Relaxed crystal structures

Zr3GeAs5 (Pm), relaxed in r2SCAN:
{"group": "Pm", "cell": {"a": 6.772, "b": 3.688, "c": 27.509, "beta": 90.03}, "sites": [["Zr", "1a", 0, 0, 0], ["Zr", "1a", -0.0004, 0, 0.3332], ["Zr", "1a", 0.002, 0, 0.6674], ["Zr", "1a", 0.504, 0, 0.2725], ["Zr", "1a", 0.502, 0, 0.605], ["Zr", "1a", 0.5037, 0, 0.9397], ["Zr", "1b", 0.0493, 0.5, 0.1649], ["Zr", "1b", 0.0492, 0.5, 0.4981], ["Zr", "1b", 0.0496, 0.5, 0.8311], ["Zr", "1b", 0.5496, 0.5, 0.7752], ["Zr", "1b", 0.5491, 0.5, 0.1075], ["Zr", "1b", 0.5487, 0.5, 0.4406], ["Ge", "1a", 0.4044, 0, 0.7046], ["Ge", "1a", 0.902, 0, 0.9011], ["Ge", "1a", 0.9025, 0, 0.2344], ["Ge", "1a", 0.9045, 0, 0.5681], ["As", "1a", 0.3614, 0, 0.5026], ["As", "1a", 0.3617, 0, 0.1699], ["As", "1a", 0.3622, 0, 0.837], ["As", "1a", 0.3967, 0, 0.0388], ["As", "1a", 0.3958, 0, 0.3718], ["As", "1a", 0.8609, 0, 0.1027], ["As", "1a", 0.8607, 0, 0.4357], ["As", "1a", 0.8618, 0, 0.7696], ["As", "1b", 0.1571, 0.5, 0.0671], ["As", "1b", 0.1562, 0.5, 0.4003], ["As", "1b", 0.1661, 0.5, 0.733], ["As", "1b", 0.1782, 0.5, 0.6028], ["As", "1b", 0.1798, 0.5, 0.2689], ["As", "1b", 0.1795, 0.5, 0.9358], ["As", "1b", 0.6655, 0.5, 0.2063], ["As", "1b", 0.6643, 0.5, 0.8735], ["As", "1b", 0.6666, 0.5, 0.5393], ["As", "1b", 0.6777, 0.5, 0.6698], ["As", "1b", 0.6873, 0.5, 0.0033], ["As", "1b", 0.6869, 0.5, 0.3362]]}

Li5GeAs3 (C2/c), relaxed in r2SCAN:
{"group": "C2/c", "cell": {"a": 13.375, "b": 6.033, "c": 8.605, "beta": 108.25}, "sites": [["Li", "4e", 0, 0.2494, 0.25], ["Li", "8f", 0.1612, 0.2553, 0.5701], ["Li", "8f", 0.1667, 0.2544, 0.0865], ["Ge", "4e", 0, 0.7365, 0.25], ["As", "4a", 0, 0, 0], ["As", "8f", 0.16, 0.4773, 0.8236]]}

Li5GeAs3 (C2/m), no spin, relaxed in r2SCAN:
{"group": "C2/m", "cell": {"a": 7.377, "b": 12.78, "c": 7.382, "beta": 108.19}, "sites": [["Li", "4i", 0.6161, 0, 0.3774], ["Li", "8j", 0.8732, 0.3272, 0.1193], ["Li", "8j", 0.6177, 0.3323, 0.3743], ["Ge", "4i", 0.8604, 0, 0.1406], ["As", "4i", 0.2171, 0, 0.215], ["As", "8j", 0.7489, 0.1583, 0.2533]]}

Li5GeP3 (C2/c), relaxed in r2SCAN:
{"group": "C2/c", "cell": {"a": 12.968, "b": 5.837, "c": 8.287, "beta": 108.19}, "sites": [["Li", "4e", 0, 0.2506, 0.25], ["Li", "8f", 0.1618, 0.253, 0.5692], ["Li", "8f", 0.1675, 0.2548, 0.0892], ["Ge", "4e", 0, 0.7369, 0.25], ["P", "4a", 0, 0, 0], ["P", "8f", 0.1576, 0.4719, 0.8228]]}

K5GeAs3 (Pnma), relaxed in r2SCAN:
{"group": "Pnma", "cell": {"a": 15.606, "b": 5.252, "c": 14.58}, "sites": [["K", "4c", 0.0226, 0.25, 0.1252], ["K", "4c", 0.0688, 0.25, 0.4215], ["K", "4c", 0.0828, 0.25, 0.6788], ["K", "4c", 0.2669, 0.25, 0.2646], ["K", "4c", 0.3001, 0.25, 0.5496], ["Ge", "4c", 0.2833, 0.25, 0.9098], ["As", "4c", 0.1311, 0.25, 0.9044], ["As", "4c", 0.3525, 0.25, 0.0535], ["As", "4c", 0.3698, 0.25, 0.7752]]}

Na5GeAs3 (P21/c), relaxed in r2SCAN:
{"group": "P2_1/c", "cell": {"a": 8.282, "b": 7.527, "c": 15.771, "beta": 121.61}, "sites": [["Na", "4e", 0.0035, 0.1632, 0.0809], ["Na", "4e", 0.0797, 0.0044, 0.7578], ["Na", "4e", 0.2624, 0.5179, 0.0868], ["Na", "4e", 0.3154, 0.6463, 0.7421], ["Na", "4e", 0.4153, 0.0351, 0.0852], ["Ge", "4e", 0.341, 0.1438, 0.4122], ["As", "4e", 0.072, 0.235, 0.9182], ["As", "4e", 0.3427, 0.6903, 0.9329], ["As", "4e", 0.359, 0.2396, 0.2697]]}

Co3Sn5Ge (C2/m), relaxed in r2SCAN:
{"group": "C2/m", "cell": {"a": 10.832, "b": 8.729, "c": 9.088, "beta": 120.25}, "sites": [["Co", "2a", 0, 0, 0], ["Co", "2c", 0, 0, 0.5], ["Co", "4i", 0.3016, 0, 0.3151], ["Co", "4i", 0.3372, 0, 0.8264], ["Sn", "4g", 0, 0.2841, 0], ["Sn", "4i", 0.2337, 0, 0.0115], ["Sn", "4i", 0.4413, 0, 0.6358], ["Sn", "8j", 0.1732, 0.2178, 0.6601], ["Ge", "4i", 0.0853, 0, 0.3042]]}

Cs5GeAs3 (Pnma), relaxed in r2SCAN:
{"group": "Pnma", "cell": {"a": 14.698, "b": 6.065, "c": 16.173}, "sites": [["Cs", "4c", 0.0493, 0.25, 0.1533], ["Cs", "4c", 0.0642, 0.25, 0.4522], ["Cs", "4c", 0.1208, 0.25, 0.6862], ["Cs", "4c", 0.276, 0.25, 0.2938], ["Cs", "4c", 0.3549, 0.25, 0.5467], ["Ge", "4c", 0.261, 0.25, 0.9327], ["As", "4c", 0.1016, 0.25, 0.9108], ["As", "4c", 0.3084, 0.25, 0.0724], ["As", "4c", 0.368, 0.25, 0.8221]]}

Zr5Pb3Ge (P63/mcm), relaxed in r2SCAN:
{"group": "P6_3/mcm", "cell": {"a": 8.802, "c": 5.958}, "sites": [["Zr", "4d", "1/3", "2/3", 0], ["Zr", "6g", 0.2597, 0, 0.25], ["Pb", "6g", 0.6071, 0, 0.25], ["Ge", "2b", 0, 0, 0]]}

Ce5GeSb3 (P63/mcm), relaxed in r2SCAN:
{"group": "P6_3/mcm", "cell": {"a": 9.601, "c": 6.655}, "sites": [["Ce", "4d", "1/3", "2/3", 0], ["Ce", "6g", 0.2563, 0, 0.25], ["Ge", "2b", 0, 0, 0], ["Sb", "6g", 0.6105, 0, 0.25]]}

Th5Pb3Ge (P63/mcm), relaxed in r2SCAN:
{"group": "P6_3/mcm", "cell": {"a": 9.696, "c": 6.612}, "sites": [["Th", "4d", "1/3", "2/3", 0], ["Th", "6g", 0.2582, 0, 0.25], ["Pb", "6g", 0.6118, 0, 0.25], ["Ge", "2b", 0, 0, 0]]}
